Relaxed structures from a DFT study of NH3 adsorbed on Si(111), with one Cl on each top Si atom

They can include metastable forms and reference structures, such as a clean host or a free molecule. Learned potentials proposed many of the starting structures, and made any amorphous part.

A slab (Cl9H12NSi54), relaxed in r2SCAN+rVV10 with the first 27 atoms held:
76
Lattice="11.531 0 0 -5.7655 9.9862 0 0 0 28" pbc="T T F"
H 1.921 1.11 5
H 5.765 1.11 5
H 9.609 1.11 5
H 0 4.439 5
H 3.843 4.439 5
H 7.687 4.439 5
H -1.922 7.767 5
H 1.921 7.767 5
H 5.765 7.767 5
Si 1.922 1.11 6.495
Si 5.766 1.11 6.495
Si 9.609 1.11 6.495
Si 0 4.438 6.495
Si 3.844 4.438 6.495
Si 7.687 4.438 6.495
Si -1.922 7.767 6.495
Si 1.922 7.767 6.495
Si 5.766 7.767 6.495
Si 0 0 7.28
Si 3.844 0 7.28
Si 7.687 0 7.28
Si -1.922 3.329 7.28
Si 1.922 3.329 7.28
Si 5.766 3.329 7.28
Si -3.844 6.657 7.28
Si 0 6.657 7.28
Si 3.844 6.657 7.28
Si 0 0 9.629
Si 3.844 0 9.628
Si 7.688 0 9.628
Si -1.921 3.329 9.629
Si 1.922 3.329 9.628
Si 5.766 3.329 9.629
Si -3.843 6.658 9.629
Si -0.001 6.657 9.628
Si 3.844 6.657 9.628
Si 0.001 2.219 10.416
Si 3.845 2.219 10.415
Si 7.689 2.219 10.415
Si -1.922 5.547 10.416
Si 1.922 5.548 10.413
Si 5.767 5.548 10.414
Si -3.843 8.877 10.416
Si 0.001 8.876 10.414
Si 3.845 8.876 10.415
Si 0.001 2.218 12.772
Si 3.848 2.217 12.77
Si 7.688 2.217 12.77
Si -1.922 5.547 12.773
Si 1.921 5.549 12.768
Si 5.767 5.549 12.769
Si -3.842 8.876 12.772
Si 0.001 8.876 12.769
Si 3.844 8.877 12.771
Si 1.926 1.11 13.54
Si 5.769 1.106 13.544
Si 9.611 1.109 13.542
Si 0.001 4.437 13.541
Si 3.844 4.439 13.532
Si 7.687 4.435 13.541
Si -1.919 7.766 13.543
Si 1.923 7.767 13.541
Si 5.767 7.767 13.541
Cl 1.927 1.109 15.605
Cl 5.766 1.105 15.602
Cl 9.609 1.109 15.603
Cl 0.003 4.437 15.603
Cl 3.839 4.448 15.598
Cl 7.685 4.433 15.605
Cl -1.918 7.768 15.603
Cl 1.922 7.767 15.602
Cl 5.768 7.766 15.603
H 3.979 2.343 17.819
H 5.37 3.162 17.943
N 4.804 2.454 18.396
H 4.493 2.85 19.276

A slab (Cl9H12NSi54), relaxed in r2SCAN+rVV10 with the first 27 atoms held:
76
Lattice="11.531 0 0 -5.7655 9.9862 0 0 0 28" pbc="T T F"
H 1.921 1.11 5
H 5.765 1.11 5
H 9.609 1.11 5
H 0 4.439 5
H 3.843 4.439 5
H 7.687 4.439 5
H -1.922 7.767 5
H 1.921 7.767 5
H 5.765 7.767 5
Si 1.922 1.11 6.495
Si 5.766 1.11 6.495
Si 9.609 1.11 6.495
Si 0 4.438 6.495
Si 3.844 4.438 6.495
Si 7.687 4.438 6.495
Si -1.922 7.767 6.495
Si 1.922 7.767 6.495
Si 5.766 7.767 6.495
Si 0 0 7.28
Si 3.844 0 7.28
Si 7.687 0 7.28
Si -1.922 3.329 7.28
Si 1.922 3.329 7.28
Si 5.766 3.329 7.28
Si -3.844 6.657 7.28
Si 0 6.657 7.28
Si 3.844 6.657 7.28
Si 0 0 9.629
Si 3.844 0 9.629
Si 7.688 0 9.629
Si -1.921 3.328 9.629
Si 1.922 3.328 9.629
Si 5.766 3.329 9.628
Si -3.844 6.657 9.629
Si 0.001 6.657 9.629
Si 3.843 6.657 9.628
Si 0.001 2.219 10.416
Si 3.845 2.219 10.416
Si 7.688 2.219 10.415
Si -1.921 5.548 10.415
Si 1.922 5.547 10.417
Si 5.765 5.548 10.414
Si -3.843 8.876 10.415
Si 0.001 8.876 10.416
Si 3.844 8.876 10.415
Si 0.001 2.217 12.771
Si 3.845 2.219 12.772
Si 7.692 2.217 12.771
Si -1.92 5.549 12.77
Si 1.922 5.548 12.773
Si 5.765 5.549 12.769
Si -3.843 8.876 12.771
Si 0.002 8.876 12.772
Si 3.845 8.876 12.769
Si 1.923 1.109 13.543
Si 5.769 1.11 13.54
Si 9.613 1.106 13.545
Si 0 4.436 13.541
Si 3.845 4.438 13.541
Si 7.688 4.439 13.533
Si -1.92 7.767 13.541
Si 1.924 7.767 13.544
Si 5.766 7.767 13.542
Cl 1.921 1.108 15.604
Cl 5.766 1.104 15.606
Cl 9.602 1.102 15.604
Cl -0.002 4.434 15.605
Cl 3.847 4.436 15.604
Cl 7.682 4.446 15.599
Cl -1.92 7.765 15.604
Cl 1.925 7.769 15.605
Cl 5.765 7.768 15.603
H 7.671 2.285 17.717
H 9.039 3.078 18.064
N 8.419 2.349 18.398
H 8.004 2.691 19.256

A slab (Cl9H12NSi54), relaxed in r2SCAN+rVV10 with the first 27 atoms held:
76
Lattice="11.531 0 0 -5.7655 9.9862 0 0 0 28" pbc="T T F"
H 1.921 1.11 5
H 5.765 1.11 5
H 9.609 1.11 5
H 0 4.439 5
H 3.843 4.439 5
H 7.687 4.439 5
H -1.922 7.767 5
H 1.921 7.767 5
H 5.765 7.767 5
Si 1.922 1.11 6.495
Si 5.766 1.11 6.495
Si 9.609 1.11 6.495
Si 0 4.438 6.495
Si 3.844 4.438 6.495
Si 7.687 4.438 6.495
Si -1.922 7.767 6.495
Si 1.922 7.767 6.495
Si 5.766 7.767 6.495
Si 0 0 7.28
Si 3.844 0 7.28
Si 7.687 0 7.28
Si -1.922 3.329 7.28
Si 1.922 3.329 7.28
Si 5.766 3.329 7.28
Si -3.844 6.657 7.28
Si 0 6.657 7.28
Si 3.844 6.657 7.28
Si 0 0 9.629
Si 3.844 0 9.628
Si 7.688 0 9.628
Si -1.922 3.329 9.628
Si 1.922 3.329 9.628
Si 5.766 3.329 9.628
Si -3.844 6.657 9.629
Si 0.001 6.657 9.628
Si 3.844 6.657 9.629
Si 0 2.219 10.413
Si 3.844 2.219 10.415
Si 7.689 2.219 10.414
Si -1.921 5.548 10.416
Si 1.923 5.547 10.416
Si 5.766 5.547 10.416
Si -3.843 8.876 10.415
Si 0.001 8.875 10.415
Si 3.844 8.876 10.415
Si -0.002 2.22 12.768
Si 3.847 2.218 12.77
Si 7.689 2.22 12.769
Si -1.921 5.549 12.772
Si 1.923 5.548 12.772
Si 5.766 5.547 12.772
Si -3.844 8.876 12.77
Si 0.002 8.878 12.769
Si 3.844 8.877 12.771
Si 1.922 1.11 13.533
Si 5.77 1.109 13.543
Si 9.61 1.109 13.541
Si 0.001 4.438 13.541
Si 3.845 4.436 13.54
Si 7.689 4.437 13.542
Si -1.919 7.769 13.54
Si 1.923 7.767 13.543
Si 5.766 7.766 13.541
Cl 1.913 1.108 15.599
Cl 5.77 1.099 15.601
Cl 9.609 1.109 15.602
Cl 0.002 4.436 15.603
Cl 3.847 4.432 15.605
Cl 7.688 4.434 15.603
Cl -1.917 7.766 15.605
Cl 1.921 7.768 15.603
Cl 5.768 7.766 15.603
H 3.799 0.06 17.755
H 3.824 1.658 18.017
N 4.134 0.77 18.396
H 3.635 0.636 19.267
